Relaxed structures from a DFT study of interstitial H in a stack of amorphous HfO2 between Ti3AlC(001) electrodes

They can include metastable forms and reference structures, such as a clean host or a free molecule. Learned potentials proposed many of the starting structures, and made any amorphous part.

A periodic cell (Al24C16HHf63O126Ti56, net moment 0.7 μB), relaxed in r2SCAN:
286
Lattice="11.7866 0 0 0 11.7866 0 0.6227 -0.4848 26.7096" pbc="T T T"
Al 10.187 2.454 0.031
Ti 1.808 8.126 0.006
Al 7.427 11.081 0.015
Al 4.381 2.127 0.079
Al 1.633 10.857 0.074
Al 7.401 5.138 0.239
Al 4.539 7.988 0.172
Ti 0.057 6.663 1.814
Ti 8.94 9.593 1.771
Ti 8.926 0.804 1.929
Ti 0.054 3.703 1.927
Ti 2.976 3.671 1.868
Ti 8.97 6.705 1.947
Ti 5.938 0.708 1.961
C 1.532 2.188 1.993
C 4.48 5.126 2.036
C 10.366 5.186 1.957
Ti 2.966 6.547 2.026
C 7.461 8.107 1.971
Ti 0.091 9.592 1.99
Ti 5.99 9.573 1.995
C 4.473 11.007 2.008
C 10.38 11.064 1.997
Ti 2.984 0.674 2.072
C 7.405 2.213 2.062
Ti 8.878 3.716 2.124
C 1.544 8.084 2.079
Ti 0.069 0.726 2.215
Ti 5.913 3.632 2.154
Ti 5.98 6.612 2.204
Ti 3.063 9.496 2.211
Ti 7.407 2.061 4.133
Al 4.47 2.163 4.112
Al 10.354 2.238 4.095
Ti 1.582 2.337 4.072
Ti 4.332 5.043 4.117
Al 1.513 5.125 4.092
Al 7.469 5.13 4.093
Ti 10.52 5.233 4.062
Ti 1.438 7.934 4.126
Al 4.503 8.07 4.105
Al 10.389 8.121 4.05
Ti 7.524 8.266 4.056
Al 1.529 11.021 4.115
Ti 10.226 11.007 4.087
Ti 4.625 11.067 4.124
Al 7.433 11.057 4.095
Ti 5.965 6.596 5.964
Ti 8.924 6.654 6.042
Ti 3.046 9.526 6.046
Ti 2.999 0.716 6.13
Ti 11.777 0.8 6.057
C 1.526 2.2 6.109
Ti 8.955 3.636 6.139
Ti 5.958 3.653 6.131
C 10.383 5.171 6.131
C 7.418 8.095 6.12
Ti 11.82 9.563 6.114
C 7.415 2.2 6.209
C 4.49 5.117 6.21
Ti 2.971 6.541 6.179
C 1.544 8.096 6.199
C 4.468 11.021 6.227
C 10.365 11.071 6.163
Ti 5.925 0.731 6.331
Ti 3.073 3.588 6.331
Ti 11.886 3.72 6.309
Ti 5.986 9.595 6.298
Ti 8.863 9.616 6.287
Ti 8.867 0.725 6.355
Ti 11.869 6.623 6.381
Al 7.453 5.204 7.936
Al 1.462 11.079 7.948
Al 4.504 7.856 7.972
Al 1.69 5.116 8.1
Al 10.297 8.097 8.052
Al 4.43 2.038 8.213
Ti 1.518 2.069 8.161
Al 10.386 2.249 8.213
Ti 10.166 5.228 8.198
Ti 7.425 7.889 8.199
Ti 1.774 8.467 8.22
H 5.927 9.252 8.172
Ti 7.396 2.443 8.287
Ti 4.855 5.052 8.308
Ti 10.406 10.933 8.275
Ti 4.143 10.991 8.344
Al 7.386 11.176 8.255
O 4.074 1.059 9.913
O 1.637 5.298 9.921
Hf 11.925 6.911 9.945
O 6.709 11.166 9.944
O 1.277 2.249 10.09
O 10.543 2.621 10.058
O 10.661 5.307 10.098
O 4.208 10.033 10.133
Hf 3.386 6.566 10.231
O 7.393 8.103 10.245
O 10.198 10.786 10.245
O 7.328 2.408 10.283
O 4.74 4.96 10.62
O 1.865 8.056 10.606
Hf 6.556 6.149 10.79
Hf 9.328 8.963 10.77
Hf 11.259 0.689 10.857
Hf 0.267 3.95 10.86
O 1.355 11.58 10.946
Hf 5.952 1.021 10.99
Hf 5.946 9.529 11.102
O 5.001 7.536 11.181
Hf 2.497 9.957 11.189
Hf 2.685 1.577 11.443
O 8.283 5.229 11.415
O 10.918 7.917 11.417
Hf 8.704 3.141 11.661
O 9.548 1.327 11.832
O 0.394 5.857 11.993
O 8.083 10.088 12.023
O 4.545 2.416 12.059
O 2.162 3.588 12.132
O 5.4 11.186 12.175
O 10.574 3.952 12.386
Hf 10.052 6.051 12.438
O 8.722 7.637 12.512
O 7.148 1.071 12.648
O 0.797 1.607 12.58
O 3.082 6.314 12.586
O 2.977 -0.06 12.74
Hf 4.127 4.3 12.669
O 3.69 9.205 12.749
O 10.992 11.387 12.683
O 1.132 9.527 12.836
Hf 8.968 -0.155 13.026
O 5.752 5.655 12.993
Hf 1.114 7.5 12.976
O 6.183 8.686 12.951
O 7.582 3.484 13.273
Hf 4.61 7.512 13.469
Hf 1.021 11.466 13.54
Hf 7.892 8.72 13.95
O 11.184 7.053 13.995
Hf 4.582 10.822 13.991
Hf 1.051 3.088 14.051
O 9.552 9.949 14.249
O 9.136 5.541 14.342
Hf 6.782 1.879 14.482
O 2.975 3.998 14.491
O 8.708 1.032 14.618
Hf 7.043 5.018 14.597
O 6.826 10.603 14.57
O 5.432 3.517 14.682
O 4.846 0.971 14.753
O 11.247 2.303 14.787
O 2.054 7.589 14.765
O 2.061 1.563 15.012
O 6.904 7.194 14.953
O 4.646 8.955 15.16
O 2.728 10.729 15.206
O 0.715 4.934 15.263
O 4.333 6.492 15.329
O 11.995 11.126 15.356
Hf 10.665 5.897 15.658
Hf 3.822 2.534 15.771
O 7.955 3.229 15.756
Hf 2.563 5.679 15.882
Hf 10.591 9.808 15.945
Hf 9.82 1.979 16.028
Hf 2.817 8.891 16.122
O 8.594 8.977 16.332
Hf 7.554 10.834 16.429
O 9.56 -0.276 16.544
O 6.796 0.921 16.467
O 10.249 4.003 16.599
O 11.119 7.839 16.632
O 6.613 5.243 16.65
Hf 5.785 7.512 16.68
Hf 1.67 0.084 16.814
O 3.483 4.321 16.991
O 9.182 6.271 17.033
O 6.159 9.655 17.244
O 2.006 7.093 17.344
O 1.359 9.821 17.286
O 11.521 1.056 17.366
O 2.253 2.065 17.431
Hf 8.407 4.429 17.408
O 4.929 2.381 17.59
O 3.656 -0.184 17.674
O 3.952 8.697 17.85
O 8.963 1.93 18.005
O 4.736 6.379 17.966
Hf 9.105 7.997 18.122
O 10.438 9.765 18.136
O 7.126 7.398 18.28
Hf 6.899 1.5 18.364
Hf 5.033 4.412 18.401
Hf 0.468 8.348 18.401
O 7.868 11.427 18.5
Hf 9.907 0.028 18.594
Hf 0.563 2.438 18.714
O 6.998 3.533 18.704
Hf 4.934 10.334 18.721
O 1.643 0.306 19.138
Hf 3.522 1.47 19.053
O 11.806 4.302 19.09
O 8.945 4.971 19.307
Hf 3.326 7.119 19.277
O 10.714 7.249 19.377
O 5.438 0.502 19.492
O 10.87 1.565 19.822
O 3.528 5.188 19.788
O 1.47 7.433 19.893
O 2.044 2.748 20.004
O 8.501 8.567 19.993
O 4.797 2.986 20.096
O 6.085 5.355 20.121
O 0.47 9.695 20.06
Hf 10.67 5.337 20.239
O 6.202 9.586 20.188
Hf 6.74 7.388 20.298
O 3.573 9.981 20.276
O 9.375 -0.365 20.647
O 7.655 1.925 20.745
Hf 7.652 4.093 20.677
O 4.69 7.623 20.692
Hf 1.851 10.986 20.936
O 3.451 0.883 21.118
Hf 9.626 1.539 21.338
O 9.671 3.688 21.433
O 8.071 6.126 21.427
Hf 8.029 10.018 21.358
Hf 4.524 4.794 21.548
Hf 11.622 8.349 21.495
Hf 5.364 1.527 21.582
O 0.833 0.748 21.812
O 11.307 6.233 21.911
Hf 4.826 9.465 21.933
Hf 1.912 2.451 21.982
O 6.176 11.319 22.07
O 6.269 3.499 22.211
O 6.868 8.405 22.265
O 9.821 8.884 22.266
O 3.731 3.145 22.5
O 0.576 3.843 22.6
O 3.05 5.65 22.624
O 1.366 7.714 22.564
O 0.647 10.108 22.602
O 5.664 6.044 22.834
O 3.199 10.563 22.761
O 10.513 1.668 23.095
Hf 7.515 6.615 23.301
O 8.357 10.701 23.28
Hf 1.118 5.826 23.406
O 4.023 8.264 23.36
Hf 10.409 3.817 23.562
O 5.127 1.347 23.656
O 8.411 4.638 23.658
Hf 12.083 0.22 23.773
O 2.168 1.529 23.892
Hf 2.072 9.019 23.923
Hf 6.882 -0.084 24.181
Hf 6.844 3.518 24.282
Hf 4.154 6.439 24.294
Hf 9.676 9.272 24.288
Hf 3.654 -0.026 24.594
O 7.716 1.758 24.595
O 4.988 4.444 24.647
O 11.292 5.313 24.585
O 5.299 10.532 24.58
Hf 3.556 2.987 24.715
O 8.437 7.689 24.686
O 11.378 8.261 24.744
O 10.69 10.934 24.682
O 2.193 7.089 24.806
O 2.236 4.531 24.854
O 1.733 10.893 24.907
O 10.332 3.089 25.366
O 11.955 1.032 25.678
Ti 10.919 4.69 26.543
Al 11.221 7.781 26.521
Ti 7.896 7.484 26.592
Ti 5.14 10.283 26.614
Ti 1.826 1.521 26.662
Ti 7.943 1.813 26.691
Al 2.097 4.611 26.698
Ti 5.388 4.708 26.676
Ti 11.125 10.995 26.654

A periodic cell (Al24C16HHf63O126Ti56, net moment 0.6 μB), relaxed in r2SCAN:
286
Lattice="11.7866 0 0 0 11.7866 0 0.6227 -0.4848 26.7096" pbc="T T T"
Al 10.185 2.459 0.03
Ti 1.806 8.128 0.01
Al 7.424 11.091 0.023
Al 4.38 2.134 0.089
Al 1.63 10.862 0.08
Al 7.4 5.143 0.248
Al 4.541 7.995 0.172
Ti 0.057 6.672 1.821
Ti 8.943 9.601 1.777
Ti 8.924 0.812 1.929
Ti 0.057 3.712 1.925
Ti 2.978 3.677 1.882
Ti 5.933 0.72 1.974
C 1.531 2.198 1.999
C 4.481 5.133 2.048
C 10.37 5.195 1.962
Ti 2.965 6.553 2.021
Ti 8.969 6.71 1.955
C 7.463 8.12 1.971
Ti 0.092 9.602 2.002
Ti 5.989 9.582 2
C 4.471 11.015 2.006
C 10.379 11.072 2.003
Ti 2.978 0.68 2.084
C 7.402 2.224 2.066
Ti 8.887 3.721 2.126
C 1.543 8.091 2.087
Ti 0.066 0.736 2.211
Ti 5.922 3.651 2.194
Ti 5.977 6.629 2.205
Ti 3.065 9.499 2.207
Ti 7.443 2.063 4.134
Al 4.457 2.171 4.109
Al 10.361 2.248 4.102
Ti 1.559 2.344 4.079
Al 1.516 5.132 4.11
Ti 4.317 5.084 4.13
Al 7.497 5.173 4.08
Ti 10.529 5.235 4.069
Ti 1.454 7.931 4.134
Al 4.501 8.08 4.11
Al 10.395 8.133 4.057
Ti 7.525 8.28 4.055
Al 1.522 11.026 4.116
Ti 10.223 11.027 4.095
Ti 4.614 11.068 4.118
Al 7.431 11.068 4.101
Ti 5.991 3.693 5.984
Ti 5.968 6.621 5.969
Ti 8.929 6.671 6.05
Ti 2.974 0.703 6.122
Ti 11.768 0.813 6.085
C 1.528 2.209 6.117
Ti 8.952 3.653 6.142
C 10.385 5.184 6.139
C 7.419 8.115 6.119
Ti 3.052 9.528 6.054
Ti 11.825 9.58 6.114
C 7.422 2.224 6.22
C 4.511 5.133 6.24
Ti 2.987 6.543 6.244
C 1.55 8.1 6.206
C 4.467 11.034 6.224
C 10.355 11.088 6.173
Ti 5.903 0.774 6.31
Ti 3.098 3.584 6.334
Ti 11.874 3.718 6.326
Ti 5.98 9.61 6.271
Ti 8.852 9.635 6.3
Ti 8.843 0.737 6.378
Ti 11.876 6.628 6.388
Al 7.442 5.236 7.924
Al 4.573 7.927 7.989
Al 1.475 11.083 7.96
Al 1.683 5.097 8.103
Al 10.317 8.118 8.051
Ti 1.512 2.081 8.17
Al 10.347 2.255 8.243
Ti 10.165 5.241 8.207
Ti 7.453 7.946 8.203
Ti 1.779 8.47 8.219
Al 7.318 11.13 8.24
Al 4.393 1.987 8.251
Ti 7.189 2.546 8.304
Ti 4.865 4.855 8.349
Ti 4.199 10.937 8.345
Ti 10.394 10.951 8.282
H 5.483 3.135 9.076
O 4.045 1.021 9.934
O 1.642 5.294 9.922
Hf 11.937 6.914 9.946
O 6.698 11.197 9.95
O 1.259 2.243 10.1
O 10.519 2.636 10.088
O 10.66 5.318 10.113
O 4.179 10.03 10.147
Hf 3.391 6.557 10.213
O 7.423 8.077 10.244
O 10.194 10.806 10.25
O 7.402 2.34 10.319
O 4.705 4.969 10.632
O 1.883 8.05 10.606
Hf 6.561 6.127 10.78
Hf 9.338 8.97 10.778
Hf 11.252 0.697 10.886
Hf 0.28 3.958 10.87
O 1.342 11.577 10.935
Hf 5.949 1.029 11.012
Hf 5.949 9.523 11.04
O 5.006 7.527 11.142
Hf 2.485 9.958 11.206
Hf 2.678 1.563 11.446
O 8.296 5.248 11.433
O 10.931 7.924 11.412
Hf 8.746 3.16 11.624
O 9.573 1.356 11.91
O 0.416 5.877 11.985
O 8.088 10.092 12.015
O 4.536 2.414 12.062
O 2.151 3.581 12.138
O 5.377 11.158 12.157
O 10.627 3.968 12.414
Hf 10.075 6.068 12.44
O 8.747 7.652 12.518
O 0.788 1.592 12.586
O 3.092 6.311 12.592
O 2.962 -0.076 12.741
O 7.122 1.017 12.68
Hf 4.123 4.291 12.692
O 10.986 11.367 12.692
O 3.661 9.172 12.769
O 1.118 9.525 12.845
O 6.18 8.686 12.904
Hf 8.957 -0.154 13.038
O 5.766 5.642 12.963
Hf 1.141 7.502 12.984
O 7.6 3.455 13.254
Hf 4.632 7.504 13.461
Hf 1.01 11.461 13.557
Hf 7.873 8.725 13.93
Hf 1.026 3.084 14.049
O 11.198 7.047 13.997
Hf 4.584 10.807 13.98
O 9.138 5.543 14.341
O 9.527 9.955 14.265
Hf 6.771 1.872 14.481
O 2.958 3.986 14.494
O 8.682 1.006 14.649
Hf 7.06 5.005 14.562
O 6.799 10.583 14.572
O 4.832 0.965 14.749
O 5.418 3.519 14.653
O 11.235 2.275 14.791
O 2.038 7.578 14.789
O 6.881 7.195 14.913
O 2.046 1.553 15.012
O 4.649 8.938 15.158
O 2.727 10.72 15.213
O 0.707 4.922 15.272
O 4.328 6.477 15.319
O 11.991 11.107 15.372
Hf 10.665 5.895 15.658
Hf 3.806 2.521 15.769
O 7.942 3.225 15.752
Hf 2.557 5.672 15.883
Hf 9.807 1.972 16.034
Hf 10.579 9.796 15.95
Hf 2.823 8.883 16.125
O 8.587 8.967 16.345
Hf 7.55 10.83 16.422
O 6.775 0.911 16.473
O 9.558 -0.286 16.556
O 10.235 3.998 16.592
O 6.628 5.265 16.613
O 11.123 7.835 16.636
Hf 5.792 7.487 16.67
Hf 1.666 0.071 16.82
O 3.474 4.31 16.992
O 9.189 6.272 17.04
O 6.161 9.647 17.243
O 1.372 9.811 17.302
O 11.516 1.048 17.374
O 2.249 2.052 17.432
Hf 8.394 4.437 17.396
O 2.009 7.081 17.355
O 4.917 2.373 17.593
O 3.654 -0.195 17.68
O 3.957 8.685 17.854
O 8.955 1.921 18.009
O 4.737 6.362 17.962
Hf 9.102 7.995 18.13
O 10.438 9.757 18.142
O 7.123 7.387 18.284
Hf 6.892 1.495 18.365
Hf 5.011 4.396 18.412
Hf 0.47 8.342 18.404
O 7.861 11.42 18.502
Hf 9.9 0.021 18.599
Hf 0.559 2.429 18.716
O 6.985 3.536 18.691
Hf 4.938 10.324 18.718
O 1.639 0.298 19.144
Hf 3.518 1.456 19.055
O 11.8 4.294 19.09
O 8.94 4.96 19.302
Hf 3.324 7.111 19.273
O 10.713 7.246 19.388
O 5.434 0.496 19.497
O 10.864 1.561 19.828
O 3.523 5.18 19.794
O 1.472 7.429 19.898
O 2.043 2.741 20.004
O 8.495 8.565 19.999
O 4.795 2.98 20.101
O 6.078 5.349 20.126
O 12.252 9.688 20.067
Hf 10.664 5.329 20.238
O 6.197 9.58 20.192
Hf 6.735 7.384 20.298
O 3.571 9.978 20.279
O 9.366 -0.367 20.654
O 7.648 1.925 20.738
Hf 7.646 4.089 20.669
O 4.685 7.615 20.695
Hf 1.846 10.978 20.94
O 3.448 0.88 21.125
Hf 9.62 1.539 21.341
O 9.663 3.687 21.436
O 8.069 6.123 21.425
Hf 8.02 10.016 21.363
Hf 11.614 8.339 21.495
Hf 5.362 1.522 21.585
Hf 4.525 4.793 21.555
O 0.832 0.744 21.815
O 11.304 6.221 21.913
Hf 4.817 9.458 21.933
Hf 1.913 2.446 21.982
O 6.175 11.316 22.073
O 6.27 3.495 22.217
O 6.863 8.402 22.27
O 9.816 8.876 22.271
O 3.73 3.145 22.504
O 0.579 3.839 22.604
O 3.053 5.651 22.629
O 1.36 7.709 22.565
O 0.637 10.105 22.607
O 5.667 6.041 22.843
O 3.189 10.557 22.765
O 10.511 1.67 23.096
Hf 7.519 6.62 23.299
O 8.351 10.696 23.288
Hf 1.119 5.821 23.406
O 4.016 8.262 23.364
Hf 10.411 3.82 23.562
O 5.119 1.341 23.659
O 8.415 4.646 23.666
Hf 12.079 0.221 23.776
O 2.167 1.528 23.895
Hf 2.055 9.015 23.929
Hf 6.878 -0.081 24.185
Hf 6.848 3.528 24.287
Hf 4.152 6.441 24.298
Hf 9.68 9.274 24.289
Hf 3.648 -0.029 24.59
O 7.71 1.762 24.595
O 11.294 5.317 24.587
O 5.295 10.534 24.583
Hf 3.558 2.986 24.718
O 4.989 4.445 24.656
O 8.443 7.691 24.688
O 11.392 8.277 24.749
O 10.681 10.943 24.687
O 2.19 7.086 24.81
O 2.239 4.529 24.858
O 1.726 10.892 24.911
O 10.333 3.095 25.366
O 11.955 1.037 25.681
Ti 10.92 4.697 26.545
Al 11.228 7.792 26.527
Ti 7.898 7.491 26.594
Ti 5.141 10.294 26.618
Ti 1.828 1.527 26.665
Ti 7.933 1.822 26.696
Al 2.099 4.615 26.702
Ti 5.387 4.706 26.687
Ti 11.122 11 26.658

A periodic cell (Al24C16HHf63O126Ti56, net moment 0.8 μB), relaxed in r2SCAN:
286
Lattice="11.7866 0 0 0 11.7866 0 0.6227 -0.4848 26.7096" pbc="T T T"
Al 10.189 2.455 0.034
Ti 1.809 8.127 0.009
Al 7.429 11.075 0.013
Al 4.382 2.132 0.079
Al 1.633 10.856 0.076
Al 7.403 5.138 0.243
Al 4.54 7.986 0.175
Ti 0.061 6.661 1.818
Ti 8.94 9.595 1.774
Ti 5.94 0.706 1.944
Ti 8.927 0.805 1.925
Ti 0.052 3.702 1.931
Ti 2.974 3.675 1.87
C 1.533 2.191 1.995
C 4.481 5.125 2.038
C 10.367 5.186 1.961
Ti 2.97 6.55 2.029
Ti 8.975 6.707 1.951
C 7.462 8.107 1.969
Ti 0.091 9.593 1.998
Ti 5.988 9.569 2.002
C 4.474 11.006 2.001
C 10.381 11.064 2.003
Ti 2.986 0.678 2.072
C 7.405 2.212 2.064
Ti 8.876 3.716 2.132
C 1.545 8.085 2.082
Ti 0.072 0.726 2.22
Ti 5.913 3.629 2.158
Ti 5.984 6.607 2.206
Ti 3.062 9.5 2.214
Al 10.395 8.124 4.049
Ti 7.401 2.036 4.134
Al 4.475 2.164 4.111
Al 10.353 2.236 4.098
Ti 1.583 2.341 4.074
Ti 4.33 5.042 4.12
Al 1.518 5.128 4.1
Al 7.468 5.137 4.098
Ti 10.525 5.233 4.066
Ti 1.444 7.932 4.128
Al 4.501 8.066 4.103
Ti 7.536 8.261 4.053
Al 1.532 11.027 4.118
Ti 10.214 11.017 4.094
Ti 4.636 11.085 4.113
Al 7.434 11.053 4.089
Ti 5.969 6.603 5.97
Ti 8.937 6.659 6.037
Ti 3.049 9.532 6.037
Ti 3.02 0.73 6.131
Ti 11.772 0.805 6.069
C 1.528 2.198 6.111
Ti 8.961 3.642 6.147
C 10.389 5.176 6.136
C 7.423 8.092 6.12
Ti 11.817 9.563 6.11
C 7.423 2.246 6.176
Ti 5.931 3.639 6.15
C 4.49 5.128 6.211
Ti 2.987 6.561 6.208
C 1.547 8.103 6.2
C 4.474 11.022 6.209
C 10.363 11.08 6.167
Ti 3.063 3.602 6.336
Ti 11.883 3.717 6.315
Ti 5.976 9.582 6.253
Ti 8.864 9.613 6.293
Ti 5.956 0.708 6.391
Ti 8.841 0.706 6.426
Ti 11.881 6.62 6.386
H 7.334 0.726 7.783
Al 7.449 5.228 7.921
Al 1.485 11.083 7.936
Al 4.563 7.924 7.991
Al 10.31 8.089 8.049
Al 1.69 5.115 8.106
Al 4.409 2.033 8.217
Ti 1.515 2.072 8.163
Al 10.386 2.246 8.224
Ti 10.161 5.229 8.204
Ti 7.43 7.888 8.211
Ti 1.774 8.47 8.219
Ti 7.386 2.515 8.299
Ti 4.852 5.054 8.306
Al 7.341 10.834 8.281
Ti 4.193 10.926 8.336
Ti 10.431 10.906 8.285
O 4.09 1.107 9.92
O 1.635 5.297 9.928
Hf 11.927 6.907 9.947
O 6.699 11.192 9.938
O 1.282 2.258 10.091
O 10.546 2.622 10.067
O 10.659 5.307 10.107
Hf 3.384 6.564 10.225
O 4.181 10.071 10.163
O 7.31 2.422 10.293
O 7.406 8.072 10.258
O 10.213 10.78 10.252
O 4.728 4.955 10.621
O 1.864 8.054 10.609
Hf 6.551 6.138 10.789
Hf 9.33 8.955 10.778
O 1.351 -0.198 10.943
Hf 11.252 0.691 10.866
Hf 0.268 3.949 10.869
Hf 5.947 1.02 11.01
Hf 5.938 9.518 11.065
O 4.991 7.534 11.171
Hf 2.475 9.958 11.201
Hf 2.685 1.582 11.448
O 8.282 5.23 11.422
O 10.923 7.912 11.419
Hf 8.703 3.146 11.664
O 9.524 1.319 11.82
O 0.395 5.855 12.002
O 8.082 10.091 12.012
O 4.539 2.415 12.089
O 2.158 3.59 12.137
O 5.398 11.171 12.172
O 10.573 3.95 12.395
Hf 10.054 6.051 12.443
O 8.731 7.642 12.519
O 0.79 1.613 12.581
O 3.08 6.314 12.592
O 2.97 -0.059 12.744
O 7.136 1.065 12.665
Hf 4.122 4.302 12.677
O 10.985 11.402 12.697
O 3.668 9.196 12.762
O 1.114 9.533 12.847
O 6.178 8.686 12.928
Hf 8.957 -0.155 13.03
O 5.75 5.653 12.99
Hf 1.116 7.501 12.981
O 7.58 3.481 13.277
Hf 4.61 7.515 13.467
Hf 1.016 11.475 13.552
Hf 7.879 8.723 13.943
O 11.184 7.051 14
Hf 4.579 10.819 13.986
Hf 1.045 3.09 14.056
O 9.543 9.947 14.249
O 9.133 5.541 14.347
Hf 6.776 1.881 14.493
O 2.97 3.997 14.497
O 8.704 1.035 14.623
Hf 7.042 5.019 14.595
O 6.823 10.6 14.569
O 5.429 3.52 14.693
O 4.841 0.968 14.759
O 11.245 2.298 14.793
O 2.043 7.588 14.774
O 6.894 7.199 14.944
O 2.054 1.559 15.011
O 4.647 8.956 15.159
O 2.725 10.729 15.211
O 0.711 4.932 15.27
O 4.327 6.496 15.331
O 11.992 11.121 15.367
Hf 10.663 5.899 15.661
Hf 3.817 2.532 15.775
O 7.952 3.229 15.762
Hf 2.56 5.679 15.887
Hf 10.584 9.804 15.944
Hf 9.816 1.979 16.032
Hf 2.818 8.89 16.123
O 8.59 8.976 16.337
Hf 7.551 10.833 16.43
O 9.557 -0.278 16.546
O 6.792 0.92 16.472
O 10.245 4.003 16.602
O 6.616 5.253 16.646
O 11.119 7.84 16.634
Hf 5.784 7.509 16.683
Hf 1.668 0.079 16.821
O 3.479 4.319 16.995
O 9.182 6.274 17.038
O 6.158 9.654 17.246
O 1.367 9.819 17.295
O 11.518 1.055 17.371
O 2.252 2.062 17.432
Hf 8.403 4.434 17.409
O 2.006 7.091 17.351
O 4.926 2.379 17.594
O 3.656 -0.186 17.679
O 3.955 8.694 17.851
O 8.961 1.927 18.01
O 4.735 6.376 17.969
Hf 9.104 7.999 18.127
O 10.438 9.764 18.137
O 7.124 7.399 18.284
Hf 6.898 1.5 18.369
Hf 5.027 4.409 18.407
Hf 0.468 8.348 18.404
O 7.866 11.425 18.502
Hf 9.905 0.027 18.596
Hf 0.561 2.437 18.717
O 6.994 3.534 18.703
Hf 4.934 10.332 18.724
O 1.641 0.305 19.14
Hf 3.521 1.468 19.056
O 11.804 4.301 19.093
O 8.944 4.969 19.309
Hf 3.325 7.118 19.279
O 10.713 7.249 19.381
O 5.437 0.501 19.496
O 10.868 1.565 19.825
O 3.526 5.188 19.793
O 1.469 7.434 19.898
O 2.043 2.746 20.006
O 8.5 8.567 19.997
O 4.796 2.986 20.099
O 6.083 5.354 20.125
O 0.467 9.695 20.064
Hf 10.669 5.336 20.242
O 6.2 9.586 20.191
Hf 6.738 7.388 20.301
O 3.571 9.98 20.278
O 9.373 -0.365 20.649
O 7.653 1.926 20.744
Hf 7.65 4.093 20.678
O 4.688 7.622 20.695
Hf 1.849 10.985 20.939
O 3.449 0.882 21.122
Hf 9.624 1.539 21.34
O 9.668 3.688 21.436
O 8.071 6.126 21.429
Hf 8.028 10.019 21.361
Hf 11.62 8.348 21.498
Hf 5.363 1.526 21.586
Hf 4.523 4.794 21.552
O 0.832 0.748 21.814
O 11.306 6.231 21.915
Hf 4.824 9.464 21.936
Hf 1.91 2.451 21.984
O 6.176 11.319 22.074
O 6.268 3.498 22.214
O 6.867 8.405 22.269
O 9.82 8.883 22.269
O 3.729 3.145 22.502
O 0.575 3.843 22.603
O 3.05 5.651 22.628
O 1.364 7.713 22.567
O 0.645 10.108 22.605
O 5.665 6.045 22.837
O 3.196 10.563 22.763
O 10.511 1.668 23.097
Hf 7.515 6.615 23.303
O 8.358 10.702 23.282
Hf 1.117 5.826 23.41
O 4.02 8.264 23.362
Hf 10.407 3.816 23.565
O 5.125 1.348 23.66
O 8.409 4.638 23.661
Hf 12.081 0.22 23.776
O 2.167 1.529 23.895
Hf 2.069 9.02 23.927
Hf 6.882 -0.085 24.184
Hf 6.842 3.518 24.285
Hf 4.154 6.441 24.298
Hf 9.677 9.272 24.291
Hf 3.651 -0.026 24.595
O 7.715 1.758 24.597
O 4.986 4.445 24.649
O 11.29 5.312 24.589
O 5.298 10.533 24.581
Hf 3.555 2.987 24.717
O 8.441 7.686 24.688
O 11.38 8.264 24.747
O 10.69 10.935 24.686
O 2.193 7.089 24.81
O 2.234 4.53 24.857
O 1.73 10.894 24.909
O 10.329 3.088 25.369
O 11.955 1.034 25.68
Ti 10.917 4.69 26.546
Al 11.223 7.782 26.524
Ti 7.896 7.482 26.593
Ti 5.136 10.274 26.611
Ti 1.827 1.52 26.665
Ti 7.948 1.819 26.691
Al 2.095 4.611 26.7
Ti 5.389 4.707 26.678
Ti 11.127 10.996 26.657
